Relaxed structures: F-43m CdTe(110) on I41/a CaZnF4(101)

3 cells of CdTe(110) on 3 of CaZnF4(101), with [001] along [11-1]; the film is strained by +4.7% and +0.6% in the plane and −1.9% along its normal. The learned potential PET-MAD placed the film on the substrate, for up to three pairs of terminations. DFT then relaxed up to 6 Å on each side of the interface, with the rest of the substrate held and the rest of the film rigid, and the same atoms of each slab alone.

The strained slab of F-43m CdTe(110) alone (30 Cd and 30 Te atoms), relaxed in r2SCAN+rVV10:
60
Lattice="-2.6197 6.0564 0 -13.0985 -6.0564 0 0 0 34.56" pbc="T T F"
Te -12.152 0.659 6.953
Te -7.788 2.68 6.956
Te -3.42 4.696 6.952
Cd -12.24 -5.286 7.704
Cd -7.874 -3.266 7.705
Cd -3.506 -1.248 7.705
Cd -11.552 -0.762 9.304
Cd -7.184 1.255 9.305
Cd -2.82 3.274 9.303
Te -13.089 -3.21 9.38
Te -8.722 -1.193 9.381
Te -4.355 0.826 9.38
Cd -12.422 -4.83 11.623
Cd -8.056 -2.811 11.623
Cd -3.69 -0.792 11.623
Te -12.208 0.798 11.622
Te -7.842 2.817 11.622
Te -3.476 4.836 11.622
Te -13.081 -3.24 13.884
Te -8.715 -1.221 13.884
Cd -11.549 -0.792 13.885
Te -4.349 0.798 13.884
Cd -7.183 1.226 13.885
Cd -2.816 3.245 13.885
Cd -12.422 -4.83 16.148
Cd -8.056 -2.811 16.148
Cd -3.69 -0.792 16.148
Te -12.208 0.798 16.147
Te -7.842 2.817 16.147
Te -3.476 4.836 16.147
Te -13.081 -3.24 18.41
Te -8.715 -1.221 18.41
Cd -11.549 -0.792 18.411
Te -4.349 0.798 18.41
Cd -7.183 1.226 18.411
Cd -2.816 3.245 18.411
Cd -12.422 -4.83 20.674
Cd -8.056 -2.811 20.674
Cd -3.69 -0.792 20.674
Te -12.208 0.798 20.672
Te -7.842 2.817 20.672
Te -3.476 4.836 20.672
Te -13.081 -3.24 22.935
Te -8.715 -1.221 22.935
Cd -11.549 -0.792 22.936
Te -4.349 0.798 22.935
Cd -7.183 1.226 22.936
Cd -2.816 3.245 22.936
Te -12.213 0.829 25.181
Te -7.847 2.847 25.181
Te -3.481 4.866 25.181
Cd -12.427 -4.8 25.257
Cd -8.061 -2.782 25.257
Cd -3.694 -0.763 25.257
Cd -11.361 -1.249 26.854
Cd -6.994 0.77 26.854
Cd -2.628 2.788 26.854
Te -13.021 -3.378 27.608
Te -8.655 -1.359 27.608
Te -4.289 0.66 27.608

The interface (24 Ca, 30 Cd, 96 F, 30 Te and 24 Zn atoms), relaxed in r2SCAN+rVV10:
204
Lattice="-2.6197 6.0564 0 -13.0985 -6.0564 0 0 0 56" pbc="T T F"
F -14.973 -1.059 7.588
F -9.734 -1.059 7.588
F -4.494 -1.059 7.588
Ca -13.535 0.522 8.134
Ca -8.296 0.522 8.134
Ca -3.056 0.522 8.134
F -11.918 -3.491 8.323
F -9.298 2.566 8.323
F -4.059 2.566 8.323
F -9.353 -3.966 8.518
F -6.733 2.09 8.518
F -1.494 2.09 8.518
Zn -10.636 -2.129 8.916
Zn -5.397 -2.129 8.916
Zn -2.777 3.927 8.916
F -12.126 -0.798 9.226
F -6.886 -0.798 9.226
F -4.267 5.258 9.226
Zn -13.287 -4.041 9.972
F -14.641 0.466 9.979
F -9.402 0.466 9.979
F -4.162 0.466 9.979
Zn -10.668 2.015 9.972
Zn -5.428 2.015 9.972
F -9.53 -2.209 10.529
F -6.91 3.847 10.529
F -1.671 3.847 10.529
F -12.176 -2.844 11.015
F -6.936 -2.844 11.015
F -4.316 3.213 11.015
F -11.886 1.248 11.322
F -6.647 1.248 11.322
F -1.407 1.248 11.322
Ca -13.126 -0.725 11.392
Ca -7.887 -0.725 11.392
Ca -2.647 -0.725 11.392
Ca -10.481 -3.218 12.539
Ca -7.862 2.838 12.539
Ca -2.622 2.838 12.539
F -11.645 -5.202 12.571
F -9.025 0.855 12.571
F -3.786 0.855 12.571
F -11.434 -1.093 12.932
F -6.194 -1.093 12.932
F -3.575 4.963 12.932
F -14.053 -1.754 13.25
F -8.814 -1.754 13.25
F -6.194 4.302 13.25
Zn -13.099 -5.666 13.716
Zn -10.479 0.39 13.716
Zn -5.239 0.39 13.716
F -11.827 1.704 14.145
F -6.588 1.704 14.145
F -1.348 1.704 14.145
F -11.75 -3.384 14.468
F -9.13 2.672 14.468
F -3.891 2.672 14.468
Zn -13.099 -2.071 14.897
Zn -7.859 -2.071 14.897
Zn -5.239 3.985 14.897
F -14.763 0.074 15.364
F -9.524 0.074 15.364
F -4.285 0.074 15.364
F -12.144 -0.588 15.681
F -6.904 -0.588 15.681
F -1.665 -0.588 15.681
Ca -10.479 -4.533 16.078
Ca -7.859 1.524 16.078
Ca -2.62 1.524 16.078
F -14.447 -2.558 16.19
F -9.208 -2.558 16.19
F -6.588 3.498 16.19
F -11.75 -2.912 17.147
F -6.511 -2.912 17.147
F -3.891 3.144 17.147
Ca -10.479 -0.938 17.259
Ca -5.239 -0.938 17.259
Ca -2.62 5.118 17.259
F -11.434 1.173 17.656
F -6.194 1.173 17.656
F -0.955 1.173 17.656
F -14.053 0.512 17.974
F -8.814 0.512 17.974
F -3.575 0.512 17.974
Zn -13.099 -3.4 18.44
Zn -7.859 -3.4 18.44
Zn -5.239 2.657 18.44
F -14.447 -2.086 18.869
F -9.208 -2.086 18.869
F -6.588 3.97 18.869
F -11.75 -1.118 19.192
F -6.511 -1.118 19.192
F -3.891 4.938 19.192
Zn -13.099 0.195 19.621
Zn -7.859 0.195 19.621
Zn -2.62 0.195 19.621
F -12.144 -3.716 20.088
F -9.524 2.34 20.088
F -4.285 2.34 20.088
F -9.524 -4.378 20.405
F -6.904 1.679 20.405
F -1.665 1.679 20.405
Ca -10.477 -2.25 20.8
Ca -5.238 -2.261 20.789
F -14.564 -0.256 20.755
F -9.289 -0.272 20.794
F -4.021 -0.281 20.834
Ca -2.618 3.809 20.79
Ca -13.076 -4.719 21.938
Ca -10.452 1.313 21.939
F -11.693 -0.653 22.016
F -6.435 -0.672 22.034
Ca -5.198 1.303 21.962
F -3.83 5.418 22.01
F -14.019 -2.61 22.294
F -8.768 -2.609 22.32
F -6.143 3.409 22.255
F -11.422 -3.241 22.778
F -8.778 2.758 22.778
F -3.577 2.806 22.778
F -14.193 0.158 23.324
Zn -5.086 4.668 23.295
Zn -12.946 -1.394 23.354
Zn -7.682 -1.394 23.375
F -8.913 0.179 23.406
F -3.663 0.219 23.487
F -6.184 1.302 24.136
F -11.439 1.393 24.072
F -1.124 1.403 24.115
Zn -10.306 -3.341 24.378
Zn -7.677 2.613 24.356
Zn -2.536 2.765 24.415
F -6.349 -1.603 24.804
F -11.647 -1.487 24.811
F -6.401 4.024 24.792
F -3.782 4.52 24.791
F -14.315 -1.952 24.961
F -9.053 -1.951 24.97
Ca -10.112 0.042 25.216
Ca -15.355 0.119 25.159
Ca -4.82 -0.044 25.297
F -11.309 -4.335 25.656
F -8.42 1.477 25.817
F -3.585 1.897 25.96
Te -11.308 1.731 27.806
Cd -4.068 3.196 27.843
Te -6.809 3.872 27.877
Te -2.447 5.494 28.144
Cd -8.518 1.692 28.193
Cd -12.795 -0.498 28.533
Te -7.665 -0.339 30.064
Te -3.361 1.616 30.13
Cd -9.117 -2.823 30.186
Te -11.976 -2.539 30.236
Cd -4.816 -0.83 30.235
Cd -0.576 1.167 30.219
Cd -12.684 -0.867 32.44
Te -15.518 -0.439 32.438
Cd -8.318 1.151 32.44
Te -11.152 1.58 32.438
Cd -3.952 3.17 32.44
Te -6.786 3.599 32.438
Cd -13.558 -4.905 34.702
Cd -9.191 -2.886 34.702
Te -12.025 -2.458 34.701
Cd -4.825 -0.867 34.702
Te -7.659 -0.439 34.701
Te -3.293 1.58 34.701
Cd -12.684 -0.867 36.965
Te -15.518 -0.439 36.964
Cd -8.318 1.151 36.965
Te -11.152 1.58 36.964
Cd -3.952 3.17 36.965
Te -6.786 3.599 36.964
Cd -13.558 -4.905 39.228
Cd -9.191 -2.886 39.228
Te -12.025 -2.458 39.226
Cd -4.825 -0.867 39.228
Te -7.659 -0.439 39.226
Te -3.293 1.58 39.226
Cd -12.684 -0.867 41.49
Te -15.518 -0.439 41.489
Cd -8.318 1.151 41.49
Te -11.152 1.58 41.489
Cd -3.952 3.17 41.49
Te -6.786 3.599 41.489
Cd -13.558 -4.905 43.753
Cd -9.191 -2.886 43.753
Te -12.025 -2.458 43.752
Cd -4.825 -0.867 43.753
Te -7.659 -0.439 43.752
Te -3.293 1.58 43.752
Te -15.513 -0.47 45.998
Te -11.146 1.549 45.998
Te -6.78 3.568 45.998
Cd -12.68 -0.897 46.074
Cd -8.313 1.122 46.074
Cd -3.947 3.141 46.074
Cd -13.746 -4.448 47.67
Cd -9.38 -2.429 47.67
Cd -5.013 -0.411 47.67
Te -12.085 -2.319 48.425
Te -7.719 -0.301 48.425
Te -3.353 1.718 48.425
